Relaxed structures from a DFT study of the Si vacancy on Si-terminated MnP-type NiSi(101)

They can include metastable forms and reference structures, such as a clean host or a free molecule. Learned potentials proposed many of the starting structures, and made any amorphous part.

A slab (Ni40Si39), relaxed in r2SCAN with the first 32 atoms held:
79
Lattice="6.6881 -7.5596 0 6.6881 7.5596 0 0 0 23" pbc="T T F"
Ni 5.852 -5.679 6.5
Ni 2.508 1.881 6.5
Ni 5.852 1.881 6.5
Ni 9.196 1.881 6.5
Ni 4.18 -1.952 6.558
Ni 7.524 -1.952 6.558
Ni 10.868 -1.952 6.558
Ni 7.524 5.608 6.558
Si 2.508 -0.373 6.713
Si 5.852 -0.373 6.713
Si 9.196 -0.373 6.713
Si 12.54 -0.373 6.713
Si 5.852 -3.469 7.341
Si 9.196 -3.469 7.341
Si 5.852 4.091 7.341
Si 9.196 4.091 7.341
Si 7.524 -5.388 8.06
Si 4.18 2.171 8.06
Si 7.524 2.171 8.06
Si 10.868 2.171 8.06
Si 0.836 -0.925 8.687
Si 4.18 -0.925 8.687
Si 7.524 -0.925 8.687
Si 10.868 -0.925 8.687
Ni 2.508 0.655 8.843
Ni 5.852 0.655 8.843
Ni 9.196 0.655 8.843
Ni 12.54 0.655 8.843
Ni 4.18 -3.178 8.901
Ni 7.524 -3.178 8.901
Ni 4.18 4.381 8.901
Ni 7.524 4.381 8.901
Ni 2.489 -1.562 10.294
Ni 5.859 -1.597 10.269
Ni 9.19 -1.597 10.269
Ni 4.189 2.118 10.296
Ni 7.524 2.138 10.295
Ni 10.858 2.118 10.296
Ni 5.871 5.997 10.294
Ni 7.524 -5.411 10.356
Si 5.87 -3.842 10.501
Si 9.179 -3.842 10.501
Si 5.862 3.739 10.453
Si 9.186 3.74 10.453
Si 2.511 0.645 11.142
Si 5.894 0.588 11.093
Si 9.155 0.588 11.093
Si 12.537 0.646 11.142
Si 4.183 -1.276 11.83
Si 10.866 -1.275 11.83
Si 7.524 -1.372 11.879
Si 7.524 6.309 11.88
Si 4.114 -4.446 12.324
Si 4.246 3.113 12.324
Si 7.524 3.142 12.373
Si 7.524 -4.322 12.613
Ni 2.509 -2.808 12.627
Ni 5.766 -2.844 12.623
Ni 9.283 -2.844 12.623
Ni 4.263 0.891 12.642
Ni 10.784 0.892 12.642
Ni 5.85 4.751 12.627
Ni 7.525 -6.593 12.722
Ni 7.525 0.927 12.653
Ni 5.689 -5.079 13.835
Ni 2.671 2.481 13.836
Ni 5.855 2.559 13.936
Ni 9.193 2.559 13.936
Ni 4.244 -1.243 14.037
Ni 10.805 -1.243 14.037
Ni 7.524 -1.247 14.051
Ni 7.523 6.322 14.071
Si 2.548 0.228 14.188
Si 12.499 0.229 14.187
Si 5.9 0.283 14.272
Si 9.149 0.283 14.273
Si 4.168 -3.414 14.531
Si 4.193 4.145 14.53
Si 7.524 4.124 14.633

A slab (Ni40Si39), relaxed in r2SCAN with the first 32 atoms held:
79
Lattice="6.6881 -7.5596 0 6.6881 7.5596 0 0 0 23" pbc="T T F"
Ni 5.852 -5.679 6.5
Ni 2.508 1.881 6.5
Ni 5.852 1.881 6.5
Ni 9.196 1.881 6.5
Ni 4.18 -1.952 6.558
Ni 7.524 -1.952 6.558
Ni 10.868 -1.952 6.558
Ni 7.524 5.608 6.558
Si 2.508 -0.373 6.713
Si 5.852 -0.373 6.713
Si 9.196 -0.373 6.713
Si 12.54 -0.373 6.713
Si 5.852 -3.469 7.341
Si 9.196 -3.469 7.341
Si 5.852 4.091 7.341
Si 9.196 4.091 7.341
Si 7.524 -5.388 8.06
Si 4.18 2.171 8.06
Si 7.524 2.171 8.06
Si 10.868 2.171 8.06
Si 0.836 -0.925 8.687
Si 4.18 -0.925 8.687
Si 7.524 -0.925 8.687
Si 10.868 -0.925 8.687
Ni 2.508 0.655 8.843
Ni 5.852 0.655 8.843
Ni 9.196 0.655 8.843
Ni 12.54 0.655 8.843
Ni 4.18 -3.178 8.901
Ni 7.524 -3.178 8.901
Ni 4.18 4.381 8.901
Ni 7.524 4.381 8.901
Ni 9.196 -1.619 10.244
Ni 5.835 -1.575 10.278
Ni 2.508 -1.543 10.295
Ni 7.524 2.129 10.289
Ni 10.868 2.129 10.288
Ni 5.869 5.984 10.278
Ni 7.5 -5.413 10.351
Ni 4.204 2.146 10.352
Si 9.196 3.748 10.425
Si 9.196 -3.874 10.475
Si 5.859 -3.82 10.495
Si 5.845 3.74 10.495
Si 9.196 0.553 11.049
Si 5.898 0.619 11.129
Si 12.493 0.619 11.129
Si 2.508 0.687 11.172
Si 4.173 -1.227 11.848
Si 7.531 6.333 11.848
Si 10.882 -1.35 11.856
Si 7.51 -1.349 11.855
Si 4.104 -4.446 12.325
Si 7.6 3.114 12.325
Ni 9.196 -2.835 12.517
Si 7.43 -4.355 12.561
Ni 2.508 -2.797 12.608
Ni 5.733 -2.82 12.647
Ni 7.642 0.882 12.627
Ni 10.749 0.882 12.626
Si 4.273 3.205 12.561
Ni 5.971 4.74 12.646
Ni 7.445 -6.62 12.701
Ni 4.258 0.94 12.701
Ni 5.636 -5.124 13.838
Ni 6.067 2.437 13.838
Ni 2.507 2.511 13.817
Ni 9.196 2.625 13.964
Ni 7.864 -1.266 14.062
Ni 10.525 -1.267 14.063
Ni 4.15 -1.227 14.052
Si 5.995 0.098 14.111
Si 12.396 0.097 14.112
Ni 7.554 6.333 14.051
Si 2.508 0.313 14.202
Si 9.196 0.473 14.448
Si 4.174 -3.404 14.549
Si 7.53 4.156 14.549
Si 9.189 -3.042 14.771

A slab (Ni40Si39), relaxed in r2SCAN with the first 32 atoms held:
79
Lattice="6.6881 -7.5596 0 6.6881 7.5596 0 0 0 23" pbc="T T F"
Ni 5.852 -5.679 6.5
Ni 2.508 1.881 6.5
Ni 5.852 1.881 6.5
Ni 9.196 1.881 6.5
Ni 4.18 -1.952 6.558
Ni 7.524 -1.952 6.558
Ni 10.868 -1.952 6.558
Ni 7.524 5.608 6.558
Si 2.508 -0.373 6.713
Si 5.852 -0.373 6.713
Si 9.196 -0.373 6.713
Si 12.54 -0.373 6.713
Si 5.852 -3.469 7.341
Si 9.196 -3.469 7.341
Si 5.852 4.091 7.341
Si 9.196 4.091 7.341
Si 7.524 -5.388 8.06
Si 4.18 2.171 8.06
Si 7.524 2.171 8.06
Si 10.868 2.171 8.06
Si 0.836 -0.925 8.687
Si 4.18 -0.925 8.687
Si 7.524 -0.925 8.687
Si 10.868 -0.925 8.687
Ni 2.508 0.655 8.843
Ni 5.852 0.655 8.843
Ni 9.196 0.655 8.843
Ni 12.54 0.655 8.843
Ni 4.18 -3.178 8.901
Ni 7.524 -3.178 8.901
Ni 4.18 4.381 8.901
Ni 7.524 4.381 8.901
Ni 5.863 5.96 10.247
Ni 7.515 -5.426 10.294
Ni 2.519 -1.583 10.266
Ni 5.846 -1.553 10.293
Ni 9.181 -1.579 10.27
Ni 4.178 2.139 10.338
Ni 10.877 2.115 10.293
Si 5.854 -3.814 10.445
Ni 7.528 2.147 10.352
Si 9.203 -3.848 10.459
Si 5.857 3.716 10.518
Si 9.184 3.721 10.487
Si 2.473 0.619 11.117
Si 9.226 0.619 11.121
Si 12.562 0.572 11.074
Si 5.854 0.665 11.147
Si 7.516 -1.259 11.849
Si 10.88 -1.327 11.823
Si 4.169 -1.246 11.844
Si 7.538 6.213 11.848
Si 4.238 -4.443 12.319
Si 7.468 -4.422 12.36
Ni 9.161 -2.824 12.529
Si 4.166 3.188 12.522
Ni 2.593 -2.838 12.595
Ni 5.842 -2.79 12.645
Ni 10.955 0.879 12.639
Si 7.55 3.222 12.57
Ni 5.845 4.731 12.59
Ni 7.465 -6.645 12.65
Ni 4.121 0.926 12.676
Ni 7.586 0.92 12.697
Ni 5.852 2.338 13.774
Ni 9.345 2.535 13.85
Ni 5.794 -5.062 13.948
Ni 2.385 2.555 13.895
Ni 10.721 -1.258 14.038
Ni 4.05 -1.231 14.045
Ni 7.63 6.277 14.022
Ni 7.76 -1.301 14.064
Si 5.895 0.058 14.139
Si 12.55 0.11 14.214
Si 2.448 0.328 14.249
Si 9.25 0.375 14.261
Si 4.153 -3.394 14.541
Si 7.223 -3.452 14.68
Si 9.614 -3.007 14.851

A slab (Ni40Si39), relaxed in r2SCAN with the first 32 atoms held:
79
Lattice="6.6881 -7.5596 0 6.6881 7.5596 0 0 0 23" pbc="T T F"
Ni 5.852 -5.679 6.5
Ni 2.508 1.881 6.5
Ni 5.852 1.881 6.5
Ni 9.196 1.881 6.5
Ni 4.18 -1.952 6.558
Ni 7.524 -1.952 6.558
Ni 10.868 -1.952 6.558
Ni 7.524 5.608 6.558
Si 2.508 -0.373 6.713
Si 5.852 -0.373 6.713
Si 9.196 -0.373 6.713
Si 12.54 -0.373 6.713
Si 5.852 -3.469 7.341
Si 9.196 -3.469 7.341
Si 5.852 4.091 7.341
Si 9.196 4.091 7.341
Si 7.524 -5.388 8.06
Si 4.18 2.171 8.06
Si 7.524 2.171 8.06
Si 10.868 2.171 8.06
Si 0.836 -0.925 8.687
Si 4.18 -0.925 8.687
Si 7.524 -0.925 8.687
Si 10.868 -0.925 8.687
Ni 2.508 0.655 8.843
Ni 5.852 0.655 8.843
Ni 9.196 0.655 8.843
Ni 12.54 0.655 8.843
Ni 4.18 -3.178 8.901
Ni 7.524 -3.178 8.901
Ni 4.18 4.381 8.901
Ni 7.524 4.381 8.901
Ni 7.537 -5.435 10.29
Ni 2.511 -1.6 10.265
Ni 5.845 -1.564 10.283
Ni 9.171 -1.547 10.276
Ni 4.159 2.137 10.3
Ni 10.868 2.104 10.299
Ni 5.879 5.961 10.274
Si 5.859 -3.836 10.436
Ni 7.535 2.146 10.351
Si 9.188 -3.801 10.45
Si 5.865 3.701 10.477
Si 9.186 3.724 10.512
Si 2.495 0.6 11.133
Si 9.197 0.644 11.14
Si 12.588 0.589 11.1
Si 5.843 0.656 11.134
Si 4.165 -1.256 11.85
Si 10.868 -1.291 11.817
Si 7.495 -1.236 11.852
Si 7.575 6.223 11.889
Si 4.253 -4.47 12.329
Si 7.545 -4.432 12.344
Si 4.058 3.121 12.375
Ni 5.788 4.714 12.539
Ni 5.884 -2.846 12.572
Ni 9.167 -2.739 12.615
Ni 0.837 0.903 12.642
Ni 4.151 0.908 12.639
Si 7.549 3.219 12.619
Ni 2.626 -2.847 12.67
Ni 10.948 0.86 12.657
Ni 7.522 0.967 12.713
Ni 9.378 2.407 13.842
Ni 5.894 -4.98 13.931
Ni 5.654 2.59 13.918
Ni 4.381 -1.325 14.012
Ni 11.101 -1.269 14.049
Ni 7.341 -1.201 14.049
Ni 2.379 2.659 13.978
Ni 7.307 6.254 14.056
Si 9.231 0.054 14.152
Si 5.766 0.391 14.215
Si 12.63 0.391 14.263
Si 4.176 -3.46 14.544
Si 7.432 -3.356 14.603
Si 3.858 4.184 14.645
Si 6.232 4.55 14.895

A slab (Ni40Si39), relaxed in r2SCAN with the first 32 atoms held:
79
Lattice="6.6881 -7.5596 0 6.6881 7.5596 0 0 0 23" pbc="T T F"
Ni 5.852 -5.679 6.5
Ni 2.508 1.881 6.5
Ni 5.852 1.881 6.5
Ni 9.196 1.881 6.5
Ni 4.18 -1.952 6.558
Ni 7.524 -1.952 6.558
Ni 10.868 -1.952 6.558
Ni 7.524 5.608 6.558
Si 2.508 -0.373 6.713
Si 5.852 -0.373 6.713
Si 9.196 -0.373 6.713
Si 12.54 -0.373 6.713
Si 5.852 -3.469 7.341
Si 9.196 -3.469 7.341
Si 5.852 4.091 7.341
Si 9.196 4.091 7.341
Si 7.524 -5.388 8.06
Si 4.18 2.171 8.06
Si 7.524 2.171 8.06
Si 10.868 2.171 8.06
Si 0.836 -0.925 8.687
Si 4.18 -0.925 8.687
Si 7.524 -0.925 8.687
Si 10.868 -0.925 8.687
Ni 2.508 0.655 8.843
Ni 5.852 0.655 8.843
Ni 9.196 0.655 8.843
Ni 12.54 0.655 8.843
Ni 4.18 -3.178 8.901
Ni 7.524 -3.178 8.901
Ni 4.18 4.381 8.901
Ni 7.524 4.381 8.901
Ni 2.52 -1.61 10.237
Ni 7.532 -5.437 10.289
Ni 5.87 -1.577 10.281
Ni 9.174 -1.53 10.28
Ni 4.157 2.126 10.288
Ni 7.517 2.149 10.342
Ni 5.839 5.98 10.275
Si 9.192 -3.8 10.438
Ni 10.897 2.143 10.357
Si 5.844 3.71 10.449
Si 5.855 -3.826 10.495
Si 9.21 3.696 10.473
Si 2.52 0.566 11.097
Si 5.812 0.634 11.116
Si 12.59 0.612 11.127
Si 9.197 0.698 11.174
Si 7.518 -1.199 11.848
Si 10.832 -1.22 11.823
Si 7.539 6.205 11.847
Si 4.206 -1.333 11.851
Si 7.631 -4.487 12.34
Si 4.055 3.097 12.364
Ni 2.55 -2.822 12.51
Si 7.448 3.227 12.528
Ni 5.704 4.739 12.515
Si 4.3 -4.364 12.573
Ni 6.007 -2.841 12.642
Ni 9.177 -2.76 12.606
Ni 0.917 0.839 12.627
Ni 4.132 0.888 12.63
Ni 10.954 0.925 12.713
Ni 7.439 0.973 12.7
Ni 9.202 2.523 13.815
Ni 6.092 -5.143 13.87
Ni 5.649 2.603 13.931
Ni 3.953 -1.278 14.02
Ni 10.876 -1.254 14.045
Ni 2.456 2.621 13.994
Ni 1.188 -1.293 14.057
Ni 7.497 -1.194 14.053
Si 12.714 0.096 14.141
Si 5.704 0.221 14.138
Si 9.192 0.297 14.178
Si 7.5 -3.387 14.536
Si 3.945 4.158 14.652
Si 9.268 4.57 14.771
Si 6.186 5.008 14.78

A slab (Ni40Si39), relaxed in r2SCAN with the first 32 atoms held:
79
Lattice="6.6881 -7.5596 0 6.6881 7.5596 0 0 0 23" pbc="T T F"
Ni 5.852 -5.679 6.5
Ni 2.508 1.881 6.5
Ni 5.852 1.881 6.5
Ni 9.196 1.881 6.5
Ni 4.18 -1.952 6.558
Ni 7.524 -1.952 6.558
Ni 10.868 -1.952 6.558
Ni 7.524 5.608 6.558
Si 2.508 -0.373 6.713
Si 5.852 -0.373 6.713
Si 9.196 -0.373 6.713
Si 12.54 -0.373 6.713
Si 5.852 -3.469 7.341
Si 9.196 -3.469 7.341
Si 5.852 4.091 7.341
Si 9.196 4.091 7.341
Si 7.524 -5.388 8.06
Si 4.18 2.171 8.06
Si 7.524 2.171 8.06
Si 10.868 2.171 8.06
Si 0.836 -0.925 8.687
Si 4.18 -0.925 8.687
Si 7.524 -0.925 8.687
Si 10.868 -0.925 8.687
Ni 2.508 0.655 8.843
Ni 5.852 0.655 8.843
Ni 9.196 0.655 8.843
Ni 12.54 0.655 8.843
Ni 4.18 -3.178 8.901
Ni 7.524 -3.178 8.901
Ni 4.18 4.381 8.901
Ni 7.524 4.381 8.901
Ni 7.524 -5.422 10.295
Ni 2.501 -1.597 10.269
Ni 5.871 -1.562 10.293
Ni 9.178 -1.562 10.294
Ni 4.171 2.118 10.296
Ni 10.878 2.117 10.296
Ni 5.859 5.962 10.268
Ni 7.524 2.149 10.355
Si 5.862 -3.82 10.453
Si 9.186 -3.82 10.453
Si 5.87 3.717 10.501
Si 9.179 3.718 10.501
Si 2.467 0.588 11.092
Si 5.849 0.646 11.142
Si 9.199 0.645 11.142
Si 12.582 0.588 11.094
Si 4.178 -1.276 11.829
Si 10.871 -1.277 11.83
Si 7.524 -1.251 11.88
Si 7.525 6.188 11.879
Si 4.245 -4.448 12.324
Si 4.114 3.113 12.324
Si 7.524 -4.418 12.373
Ni 2.596 -2.844 12.624
Ni 5.849 -2.81 12.625
Ni 9.198 -2.809 12.628
Ni 4.096 0.891 12.642
Ni 10.951 0.89 12.642
Si 7.526 3.237 12.613
Ni 5.768 4.715 12.623
Ni 0.838 0.927 12.653
Ni 7.525 0.966 12.722
Ni 5.69 2.482 13.835
Ni 9.36 2.477 13.836
Ni 5.855 -5.001 13.936
Ni 2.505 2.558 13.937
Ni 4.121 -1.244 14.037
Ni 10.936 -1.245 14.037
Ni 7.517 -1.238 14.07
Ni 7.521 6.313 14.051
Si 5.811 0.233 14.189
Si 9.236 0.222 14.186
Si 2.461 0.281 14.272
Si 12.588 0.285 14.273
Si 4.192 -3.416 14.529
Si 4.169 4.145 14.531
Si 7.524 -3.436 14.633
